Relaxed structures from a DFT study of interstitial C at the metastable form of the coincidence interface of C54 TiSi2(001) with N-terminated TiN(111)

They can include metastable forms and reference structures, such as a clean host or a free molecule. Learned potentials proposed many of the starting structures, and made any amorphous part.

A periodic cell (CN76Si80Ti97), relaxed in r2SCAN with the first 59 atoms held:
254
Lattice="11.873 4.1324 0 2.3153 12.3972 0 0.2345 0.0124 21.0248" pbc="T T T"
Ti 6.356 7.856 17.347
Ti 3.435 8.077 17.347
Ti 5.11 10.427 17.323
Ti 6.681 12.847 17.29
Ti 1.513 0.639 17.364
Ti 5.979 2.877 17.383
Ti 3.102 3.053 17.412
Ti 10.534 5.026 17.408
Ti 7.616 5.262 17.356
Ti 4.733 5.464 17.391
Ti 12.098 7.407 17.391
Ti 9.21 7.651 17.359
Ti 10.799 10.035 17.421
Ti 7.928 10.238 17.39
Ti 2.23 10.663 17.45
Ti 9.538 12.677 17.424
Ti 11.206 15.053 17.409
Ti 1.791 5.681 17.458
Ti 12.423 12.433 17.457
N 4.486 2.087 18.432
N 7.726 6.929 18.438
N 1.609 2.26 18.488
N 6.113 4.529 18.548
N 10.602 6.675 18.456
N 1.984 7.333 18.47
N 6.452 9.472 18.51
N 5.291 12.108 18.544
N 3.703 9.65 18.623
N 10.833 11.763 18.592
N 7.948 11.984 18.611
N 9.711 14.342 18.601
N 14.264 16.41 18.648
N 9.004 4.4 18.669
N 12.093 9.033 18.698
N 9.258 9.31 18.657
N 12.606 14.183 18.709
N 4.814 7.095 19.03
N 3.217 4.712 19.062
Si 6.618 12.36 19.894
Si 4.128 8.533 19.989
Ti 9.077 11.016 20.009
Ti 4.155 11.219 19.973
Si 8.97 5.514 20.142
Si 1.839 1.852 20.22
Ti 4.311 2.91 20.194
Si 4.253 5.746 20.193
Ti 6.744 7.011 20.166
Ti 11.431 7.12 20.215
Si 9.136 8.355 20.225
Si 6.536 9.832 20.239
Si 9.004 14.188 20.235
Ti 11.276 15.274 20.156
Si 6.627 4.293 20.251
Si 11.645 4.557 20.297
Si 11.561 9.672 20.328
Si 11.361 12.067 20.288
Si 13.204 13.62 20.29
Si 1.997 4.238 20.426
Ti 1.834 7.019 20.368
Ti 2.787 9.049 1.207
Ti 7.577 9.046 1.248
Si 7.546 11.784 1.207
Ti 5.238 13.233 1.182
Ti 9.93 13.182 1.24
Ti 9.975 4.931 1.296
Ti 5.223 4.976 1.297
Si 5.191 7.692 1.307
Si 9.967 10.405 1.335
Si 5.199 10.554 1.274
Si 2.759 11.759 1.287
Si 5.262 2.237 1.374
Si 0.543 2.251 1.424
Si 7.552 3.536 1.359
Si 2.882 3.573 1.402
Si 2.91 6.32 1.374
Si 7.673 6.349 1.375
Si 9.939 7.63 1.403
Si 12.335 14.657 1.353
Ti 12.389 9.07 1.456
Si 12.275 11.745 1.507
Si 2.87 2.167 3.442
Ti 5.202 9.095 3.399
Si 2.855 10.456 3.443
Si 7.614 10.47 3.383
Si 5.132 11.831 3.372
Si 9.912 11.797 3.42
Ti 7.552 13.184 3.402
Si 9.973 14.576 3.444
Ti 0.462 0.78 3.458
Si 9.936 3.548 3.511
Si 5.194 3.552 3.457
Ti 7.608 4.926 3.501
Ti 2.845 4.956 3.5
Si 10.014 6.318 3.509
Si 5.268 6.362 3.458
Si 12.304 7.648 3.533
Si 2.792 7.703 3.452
Si 7.587 7.667 3.467
Ti 9.981 9.062 3.498
Ti 12.31 13.222 3.503
Si 12.387 10.461 3.559
Si 6.424 8.4 5.534
Si 3.973 9.721 5.549
Si 8.711 9.756 5.549
Ti 6.363 11.158 5.509
Si 4.037 12.54 5.537
Si 8.769 12.548 5.528
Si 4.022 1.484 5.554
Ti 1.685 2.89 5.612
Ti 6.419 2.872 5.57
Si 8.831 4.218 5.649
Si 4.084 4.273 5.59
Si 6.359 5.567 5.627
Ti 4.02 7.031 5.6
Si 1.693 8.403 5.646
Ti 11.102 11.115 5.594
Si 11.068 13.858 5.632
Ti 13.517 15.251 5.647
Si 1.629 5.583 5.665
Si 11.166 5.581 5.667
Ti 8.787 6.979 5.671
Si 11.163 8.395 5.676
Si 1.746 1.472 7.624
Si 6.388 9.756 7.589
Ti 4.068 11.115 7.643
Ti 4.01 2.896 7.718
Si 3.916 5.579 7.657
Ti 6.359 7.011 7.688
Si 8.533 8.468 7.704
Ti 8.733 11.133 7.685
Si 11.262 12.457 7.682
Si 8.444 13.893 7.656
Si 11.334 4.239 7.821
Si 8.813 5.467 7.834
Ti 1.645 6.961 7.775
Ti 11.154 6.999 7.804
Si 4.112 8.365 7.821
Si 11.317 9.733 7.769
Si 6.368 12.502 7.776
Ti 11.048 15.187 7.83
Si 1.627 4.22 7.91
Si 6.44 4.243 7.851
Si 13.373 13.874 7.865
C 9.741 13.032 8.671
Si 8.009 6.897 9.537
Si 9.638 9.462 9.473
Si 3.196 9.716 9.525
Si 5.786 10.976 9.694
Si 5.644 8.079 9.816
Ti 4.981 5.427 9.903
Ti 3.731 12.835 9.864
Ti 10.404 5.06 10.036
Ti 6.055 2.818 10.062
Si 3.199 3.081 10.085
Si 1.78 5.765 10.103
Si 12.095 7.422 10.146
Si 9.457 11.899 10.066
Ti 12.48 12.499 10.057
Si 11.196 15.096 10.322
N 6.221 9.509 10.758
N 1.664 2.421 10.928
N 3.17 4.747 10.912
N 4.901 7.119 11.11
N 12.356 9.002 11.053
N 10.895 11.747 11.108
N 5.212 12.061 11.063
N 4.441 2.219 11.15
N 11.845 4.126 11.157
N 9.012 4.239 11.244
N 6.127 4.482 11.182
N 10.754 6.724 11.186
N 7.794 6.921 11.235
N 1.892 7.253 11.173
N 9.409 9.298 11.192
N 3.476 9.685 11.235
N 8.174 11.946 11.22
N 12.454 14.139 11.229
N 9.774 14.397 11.259
Ti 3.059 1.353 12.346
Ti 7.88 8.599 12.323
Ti 6.612 11.211 12.309
Ti 3.659 11.392 12.345
Ti 9.167 5.982 12.389
Ti 6.263 6.156 12.385
Ti 3.323 6.45 12.364
Ti 10.722 8.347 12.403
Ti 4.922 8.796 12.373
Ti 2.024 8.986 12.395
Ti 12.25 10.744 12.433
Ti 8.177 13.604 12.367
Ti 12.775 15.75 12.448
Ti 7.487 3.661 12.465
Ti 4.62 3.831 12.479
Ti 1.758 4.029 12.506
Ti 12.034 5.729 12.47
Ti 9.486 10.953 12.487
Ti 11.002 13.375 12.505
N 1.531 0.661 13.624
N 3.116 3.053 13.642
N 4.726 5.489 13.635
N 1.847 5.683 13.649
N 9.226 7.655 13.621
N 6.344 7.863 13.587
N 3.441 8.059 13.628
N 7.938 10.238 13.605
N 5.076 10.447 13.579
N 6.697 12.849 13.606
N 5.996 2.868 13.656
N 10.529 5.035 13.66
N 7.647 5.275 13.673
N 12.131 7.432 13.653
N 10.835 10.013 13.693
N 2.208 10.648 13.666
N 12.425 12.4 13.674
N 9.555 12.646 13.694
N 11.208 15.043 13.707
Ti 7.717 6.923 14.847
Ti 8.064 11.906 14.841
Ti 5.177 12.101 14.822
Ti 4.484 2.16 14.87
Ti 1.63 2.352 14.89
Ti 9.027 4.31 14.909
Ti 6.114 4.532 14.932
Ti 3.244 4.745 14.912
Ti 10.637 6.708 14.894
Ti 4.85 7.107 14.857
Ti 1.96 7.303 14.925
Ti 12.221 9.09 14.909
Ti 9.334 9.32 14.875
Ti 6.456 9.511 14.861
Ti 3.579 9.72 14.87
Ti 12.586 14.066 14.94
Ti 9.691 14.319 14.923
Ti 14.203 16.465 14.921
Ti 10.959 11.692 14.972
N 2.995 1.403 16.1
N 7.513 3.583 16.147
N 12.009 5.741 16.134
N 9.128 5.979 16.136
N 6.214 6.186 16.135
N 10.722 8.386 16.146
N 7.825 8.581 16.105
N 4.963 8.769 16.088
N 6.575 11.171 16.068
N 3.709 11.372 16.138
N 8.184 13.595 16.109
N 4.601 3.809 16.153
N 1.736 4.019 16.158
N 3.339 6.39 16.17
N 2.075 8.993 16.166
N 12.329 10.75 16.199
N 9.425 10.987 16.171
N 11.061 13.378 16.181
N 12.715 15.741 16.172

A periodic cell (CN76Si80Ti97), relaxed in r2SCAN with the first 59 atoms held:
254
Lattice="11.873 4.1324 0 2.3153 12.3972 0 0.2345 0.0124 21.0248" pbc="T T T"
Ti 6.356 7.856 17.347
Ti 3.435 8.077 17.347
Ti 5.11 10.427 17.323
Ti 6.681 12.847 17.29
Ti 1.513 0.639 17.364
Ti 5.979 2.877 17.383
Ti 3.102 3.053 17.412
Ti 10.534 5.026 17.408
Ti 7.616 5.262 17.356
Ti 4.733 5.464 17.391
Ti 12.098 7.407 17.391
Ti 9.21 7.651 17.359
Ti 10.799 10.035 17.421
Ti 7.928 10.238 17.39
Ti 2.23 10.663 17.45
Ti 9.538 12.677 17.424
Ti 11.206 15.053 17.409
Ti 1.791 5.681 17.458
Ti 12.423 12.433 17.457
N 4.486 2.087 18.432
N 7.726 6.929 18.438
N 1.609 2.26 18.488
N 6.113 4.529 18.548
N 10.602 6.675 18.456
N 1.984 7.333 18.47
N 6.452 9.472 18.51
N 5.291 12.108 18.544
N 3.703 9.65 18.623
N 10.833 11.763 18.592
N 7.948 11.984 18.611
N 9.711 14.342 18.601
N 14.264 16.41 18.648
N 9.004 4.4 18.669
N 12.093 9.033 18.698
N 9.258 9.31 18.657
N 12.606 14.183 18.709
N 4.814 7.095 19.03
N 3.217 4.712 19.062
Si 6.618 12.36 19.894
Si 4.128 8.533 19.989
Ti 9.077 11.016 20.009
Ti 4.155 11.219 19.973
Si 8.97 5.514 20.142
Si 1.839 1.852 20.22
Ti 4.311 2.91 20.194
Si 4.253 5.746 20.193
Ti 6.744 7.011 20.166
Ti 11.431 7.12 20.215
Si 9.136 8.355 20.225
Si 6.536 9.832 20.239
Si 9.004 14.188 20.235
Ti 11.276 15.274 20.156
Si 6.627 4.293 20.251
Si 11.645 4.557 20.297
Si 11.561 9.672 20.328
Si 11.361 12.067 20.288
Si 13.204 13.62 20.29
Si 1.997 4.238 20.426
Ti 1.834 7.019 20.368
Ti 2.77 9.045 1.194
Ti 7.567 9.044 1.248
Si 7.533 11.783 1.218
Ti 5.223 13.226 1.187
Ti 9.918 13.172 1.248
Ti 9.963 4.926 1.293
Ti 5.209 4.957 1.284
Si 5.176 7.684 1.269
Si 5.19 10.555 1.262
Si 2.751 11.758 1.275
Si 12.317 14.655 1.347
Si 0.533 2.249 1.418
Si 5.256 2.215 1.388
Si 7.535 3.518 1.364
Si 2.87 3.556 1.403
Si 2.894 6.301 1.366
Si 7.664 6.344 1.37
Si 9.932 7.631 1.402
Si 9.957 10.409 1.352
Ti 12.376 9.062 1.456
Si 12.261 11.731 1.506
Ti 0.432 0.778 3.444
Si 5.268 6.347 3.402
Si 2.749 7.713 3.405
Ti 5.168 9.08 3.353
Si 2.811 10.461 3.418
Si 7.578 10.471 3.396
Si 5.103 11.814 3.369
Ti 7.531 13.169 3.439
Si 2.855 2.152 3.453
Si 5.179 3.539 3.465
Si 9.902 3.542 3.509
Ti 2.82 4.943 3.493
Ti 7.581 4.925 3.497
Si 9.975 6.311 3.499
Si 12.272 7.641 3.529
Si 7.551 7.667 3.461
Ti 9.934 9.05 3.51
Si 9.86 11.788 3.454
Ti 12.259 13.22 3.484
Si 9.946 14.576 3.467
Si 12.325 10.447 3.563
Ti 3.99 6.966 5.461
Si 6.34 8.398 5.52
Si 3.956 9.684 5.47
Ti 6.31 11.154 5.531
Si 3.996 12.549 5.509
Si 4.01 1.484 5.586
Ti 1.655 2.883 5.607
Ti 6.385 2.863 5.604
Si 8.789 4.217 5.634
Si 4.055 4.266 5.593
Si 1.578 5.551 5.635
Si 6.319 5.575 5.626
Si 8.662 9.773 5.569
Ti 11.059 11.122 5.64
Si 13.457 12.478 5.586
Ti 13.473 15.22 5.65
Si 11.138 5.595 5.651
Ti 8.744 6.973 5.651
Si 11.12 8.382 5.676
Si 8.746 12.563 5.655
Si 11.016 13.817 5.668
Si 3.699 8.28 7.484
Ti 3.986 11.099 7.54
Si 1.657 1.465 7.608
Si 3.885 5.657 7.647
Si 6.348 9.756 7.572
Ti 3.99 2.912 7.724
Ti 1.562 6.922 7.719
Ti 6.255 7.058 7.692
Si 8.448 8.444 7.658
Si 6.43 4.282 7.84
Si 11.264 4.252 7.77
Si 8.759 5.481 7.836
Ti 11.083 7.023 7.817
Si 11.278 9.719 7.768
Ti 8.582 11.068 7.803
Si 11.061 12.482 7.827
Si 6.268 12.568 7.774
Si 8.63 13.886 7.828
Ti 11.108 15.232 7.802
Si 1.606 4.214 7.901
Si 13.511 13.757 7.912
C 4.89 9.115 8.654
Si 7.966 6.912 9.532
Si 9.655 9.257 9.456
Si 3.453 10.091 9.633
Ti 3.885 12.811 9.845
Ti 4.974 5.508 9.909
Si 9.508 11.847 9.946
Ti 10.442 5.029 10.026
Si 5.79 8.217 9.992
Si 6.705 11.211 10.036
Ti 12.437 12.503 10.028
Ti 6.035 2.857 10.051
Si 3.199 3.111 10.089
Si 1.769 5.793 10.092
Si 12.099 7.43 10.145
Si 11.203 15.07 10.282
N 1.683 2.441 10.934
N 3.17 4.78 10.902
N 6.485 9.542 10.98
N 11.898 4.122 11.115
N 4.926 7.181 11.124
N 12.361 9.01 11.054
N 10.855 11.757 11.094
N 8.092 11.881 11.09
N 5.361 12.049 11.074
N 4.448 2.243 11.152
N 9.028 4.223 11.223
N 6.125 4.515 11.173
N 10.773 6.711 11.178
N 7.809 6.921 11.238
N 1.888 7.271 11.156
N 9.425 9.275 11.193
N 12.47 14.13 11.209
N 9.758 14.365 11.183
N 3.542 9.687 11.268
Ti 7.897 8.603 12.339
Ti 3.712 11.427 12.321
Ti 3.076 1.364 12.35
Ti 7.498 3.66 12.435
Ti 9.188 5.966 12.378
Ti 6.273 6.161 12.394
Ti 3.33 6.468 12.36
Ti 10.737 8.345 12.408
Ti 4.939 8.789 12.446
Ti 2.035 8.993 12.382
Ti 12.253 10.754 12.424
Ti 9.485 10.953 12.446
Ti 8.177 13.605 12.354
Ti 12.803 15.745 12.423
Ti 4.63 3.84 12.479
Ti 1.769 4.041 12.504
Ti 12.068 5.723 12.45
Ti 6.571 11.186 12.515
Ti 10.991 13.377 12.488
N 1.544 0.666 13.635
N 6.001 2.868 13.638
N 3.125 3.067 13.645
N 10.546 5.029 13.645
N 4.729 5.497 13.634
N 1.848 5.695 13.643
N 12.143 7.431 13.649
N 9.249 7.637 13.628
N 6.364 7.86 13.618
N 3.441 8.066 13.641
N 7.965 10.225 13.643
N 5.069 10.452 13.643
N 6.705 12.875 13.645
N 7.658 5.264 13.662
N 10.834 10.014 13.682
N 2.225 10.655 13.654
N 12.43 12.407 13.658
N 9.549 12.642 13.672
N 11.218 15.044 13.684
Ti 4.491 2.163 14.868
Ti 1.635 2.359 14.887
Ti 9.031 4.3 14.894
Ti 6.12 4.531 14.928
Ti 3.246 4.756 14.913
Ti 10.65 6.7 14.893
Ti 7.73 6.909 14.853
Ti 4.852 7.105 14.87
Ti 1.961 7.309 14.921
Ti 12.227 9.09 14.911
Ti 9.346 9.315 14.88
Ti 6.471 9.501 14.9
Ti 3.585 9.73 14.876
Ti 10.958 11.694 14.95
Ti 8.086 11.911 14.859
Ti 5.179 12.124 14.855
Ti 12.579 14.065 14.934
Ti 9.692 14.316 14.901
Ti 14.204 16.464 14.913
N 2.998 1.413 16.108
N 7.515 3.579 16.139
N 12.016 5.737 16.136
N 9.136 5.97 16.133
N 6.218 6.183 16.135
N 10.728 8.382 16.144
N 7.837 8.572 16.113
N 4.961 8.768 16.1
N 6.582 11.175 16.079
N 3.707 11.375 16.146
N 8.189 13.6 16.11
N 4.605 3.814 16.151
N 1.737 4.024 16.157
N 3.337 6.394 16.173
N 2.074 8.996 16.162
N 12.328 10.753 16.193
N 9.433 10.986 16.172
N 11.061 13.377 16.174
N 12.717 15.739 16.167

A periodic cell (CN76Si80Ti97), relaxed in r2SCAN with the first 59 atoms held:
254
Lattice="11.873 4.1324 0 2.3153 12.3972 0 0.2345 0.0124 21.0248" pbc="T T T"
Ti 6.356 7.856 17.347
Ti 3.435 8.077 17.347
Ti 5.11 10.427 17.323
Ti 6.681 12.847 17.29
Ti 1.513 0.639 17.364
Ti 5.979 2.877 17.383
Ti 3.102 3.053 17.412
Ti 10.534 5.026 17.408
Ti 7.616 5.262 17.356
Ti 4.733 5.464 17.391
Ti 12.098 7.407 17.391
Ti 9.21 7.651 17.359
Ti 10.799 10.035 17.421
Ti 7.928 10.238 17.39
Ti 2.23 10.663 17.45
Ti 9.538 12.677 17.424
Ti 11.206 15.053 17.409
Ti 1.791 5.681 17.458
Ti 12.423 12.433 17.457
N 4.486 2.087 18.432
N 7.726 6.929 18.438
N 1.609 2.26 18.488
N 6.113 4.529 18.548
N 10.602 6.675 18.456
N 1.984 7.333 18.47
N 6.452 9.472 18.51
N 5.291 12.108 18.544
N 3.703 9.65 18.623
N 10.833 11.763 18.592
N 7.948 11.984 18.611
N 9.711 14.342 18.601
N 14.264 16.41 18.648
N 9.004 4.4 18.669
N 12.093 9.033 18.698
N 9.258 9.31 18.657
N 12.606 14.183 18.709
N 4.814 7.095 19.03
N 3.217 4.712 19.062
Si 6.618 12.36 19.894
Si 4.128 8.533 19.989
Ti 9.077 11.016 20.009
Ti 4.155 11.219 19.973
Si 8.97 5.514 20.142
Si 1.839 1.852 20.22
Ti 4.311 2.91 20.194
Si 4.253 5.746 20.193
Ti 6.744 7.011 20.166
Ti 11.431 7.12 20.215
Si 9.136 8.355 20.225
Si 6.536 9.832 20.239
Si 9.004 14.188 20.235
Ti 11.276 15.274 20.156
Si 6.627 4.293 20.251
Si 11.645 4.557 20.297
Si 11.561 9.672 20.328
Si 11.361 12.067 20.288
Si 13.204 13.62 20.29
Si 1.997 4.238 20.426
Ti 1.834 7.019 20.368
Ti 2.795 9.07 1.208
Si 7.554 11.805 1.22
Ti 5.246 13.247 1.186
Ti 9.94 13.199 1.243
Ti 5.232 4.995 1.294
Ti 9.983 4.951 1.295
Si 5.196 7.714 1.303
Ti 7.585 9.072 1.255
Si 9.974 10.437 1.349
Si 5.214 10.575 1.278
Si 2.768 11.779 1.294
Si 12.346 14.678 1.349
Si 5.273 2.246 1.381
Si 0.548 2.268 1.422
Si 7.562 3.545 1.362
Si 2.891 3.59 1.401
Si 2.921 6.341 1.374
Si 7.68 6.371 1.372
Si 9.948 7.658 1.404
Ti 12.399 9.093 1.454
Si 12.283 11.768 1.511
Si 2.895 2.177 3.435
Si 5.276 6.385 3.45
Ti 5.203 9.118 3.402
Si 2.871 10.488 3.447
Si 7.616 10.501 3.406
Si 5.152 11.851 3.387
Ti 7.575 13.204 3.429
Ti 0.482 0.813 3.468
Si 5.218 3.579 3.452
Si 9.953 3.574 3.507
Ti 2.844 4.976 3.497
Ti 7.615 4.952 3.495
Si 10.013 6.343 3.501
Si 2.794 7.73 3.451
Si 7.59 7.696 3.466
Si 12.302 7.685 3.521
Ti 9.975 9.089 3.507
Si 9.915 11.822 3.453
Ti 12.324 13.25 3.503
Si 9.994 14.599 3.454
Si 12.374 10.491 3.563
Si 6.441 8.44 5.528
Si 4.08 1.533 5.555
Ti 6.448 2.921 5.575
Ti 1.698 2.954 5.556
Si 4.108 4.316 5.566
Si 8.846 4.261 5.631
Si 6.361 5.604 5.624
Ti 4.035 7.068 5.585
Si 3.981 9.752 5.554
Si 8.733 9.822 5.581
Ti 6.38 11.222 5.556
Ti 11.125 11.174 5.637
Si 4.072 12.586 5.551
Si 8.809 12.604 5.626
Ti 13.525 15.281 5.649
Si 1.63 5.632 5.651
Si 11.149 5.631 5.655
Ti 8.794 7.017 5.655
Si 1.699 8.433 5.65
Si 11.17 8.449 5.687
Si 11.083 13.867 5.657
Si 1.525 1.584 7.561
Si 3.922 5.625 7.637
Si 6.365 9.758 7.593
Ti 4.072 11.141 7.635
Ti 4.018 2.927 7.688
Ti 6.358 7.047 7.684
Si 8.496 8.493 7.674
Si 6.487 4.305 7.85
Si 11.322 4.256 7.824
Si 8.81 5.512 7.83
Ti 1.671 6.988 7.777
Ti 11.127 7.062 7.825
Si 4.111 8.39 7.827
Si 11.348 9.787 7.789
Ti 8.676 11.144 7.79
Si 11.084 12.533 7.817
Si 6.473 12.587 7.846
Si 8.731 13.932 7.778
Ti 11.107 15.271 7.805
Si 1.636 4.281 7.887
Si 13.366 13.857 7.851
C 2.985 1.453 8.733
Si 7.996 6.916 9.538
Si 9.693 9.301 9.46
Si 3.199 9.765 9.518
Si 5.873 10.947 9.716
Si 5.645 8.06 9.828
Ti 4.925 5.397 9.901
Ti 3.812 12.795 9.857
Ti 6.046 2.841 10.048
Si 9.437 11.856 10.032
Ti 12.438 12.507 10.036
Si 3.201 2.936 10.066
Ti 10.413 5.037 10.05
Si 1.79 5.746 10.11
Si 12.077 7.428 10.158
Si 11.195 15.071 10.287
N 6.237 9.479 10.786
N 1.649 2.431 10.949
N 3.162 4.721 10.935
N 4.451 2.201 11.149
N 4.89 7.105 11.111
N 12.35 9.003 11.059
N 10.867 11.749 11.106
N 5.219 12.018 11.094
N 11.852 4.126 11.169
N 9.007 4.221 11.233
N 6.114 4.484 11.179
N 10.752 6.71 11.195
N 7.792 6.911 11.234
N 1.883 7.24 11.159
N 9.41 9.279 11.189
N 3.474 9.675 11.225
N 8.173 11.916 11.244
N 12.451 14.13 11.223
N 9.761 14.357 11.192
Ti 7.878 8.593 12.322
Ti 6.605 11.197 12.33
Ti 3.65 11.379 12.349
Ti 3.057 1.339 12.364
Ti 7.485 3.649 12.443
Ti 9.164 5.969 12.386
Ti 6.256 6.145 12.376
Ti 3.317 6.439 12.362
Ti 10.724 8.341 12.415
Ti 4.915 8.782 12.378
Ti 2.019 8.974 12.382
Ti 12.25 10.743 12.422
Ti 8.173 13.585 12.357
Ti 12.762 15.73 12.447
Ti 4.603 3.83 12.473
Ti 1.771 4.024 12.496
Ti 12.034 5.718 12.472
Ti 9.486 10.943 12.468
Ti 10.991 13.368 12.501
N 1.53 0.65 13.627
N 5.994 2.859 13.644
N 3.114 3.045 13.645
N 4.723 5.484 13.633
N 1.841 5.681 13.649
N 9.224 7.643 13.621
N 6.343 7.855 13.586
N 3.434 8.053 13.626
N 7.942 10.225 13.612
N 5.074 10.434 13.587
N 6.698 12.841 13.612
N 10.528 5.025 13.656
N 7.642 5.261 13.664
N 12.132 7.423 13.654
N 10.835 10.007 13.693
N 2.203 10.638 13.664
N 12.421 12.394 13.667
N 9.553 12.638 13.691
N 11.201 15.036 13.699
Ti 7.713 6.913 14.844
Ti 8.067 11.898 14.841
Ti 5.178 12.093 14.826
Ti 4.485 2.155 14.867
Ti 1.628 2.347 14.889
Ti 9.021 4.301 14.9
Ti 6.111 4.523 14.927
Ti 3.243 4.74 14.911
Ti 10.632 6.699 14.9
Ti 4.847 7.102 14.854
Ti 1.958 7.301 14.925
Ti 12.222 9.08 14.909
Ti 9.335 9.308 14.877
Ti 6.455 9.502 14.867
Ti 3.575 9.715 14.869
Ti 12.582 14.061 14.928
Ti 9.691 14.316 14.92
Ti 14.201 16.459 14.921
Ti 10.958 11.685 14.966
N 2.995 1.4 16.1
N 7.51 3.579 16.144
N 12.009 5.737 16.135
N 9.125 5.972 16.134
N 6.212 6.182 16.133
N 10.723 8.382 16.146
N 7.826 8.574 16.104
N 4.959 8.765 16.089
N 6.576 11.168 16.07
N 3.708 11.369 16.138
N 8.185 13.592 16.107
N 4.6 3.806 16.151
N 1.736 4.016 16.159
N 3.336 6.387 16.169
N 2.071 8.991 16.165
N 12.329 10.747 16.197
N 9.426 10.982 16.171
N 11.06 13.374 16.178
N 12.713 15.737 16.171
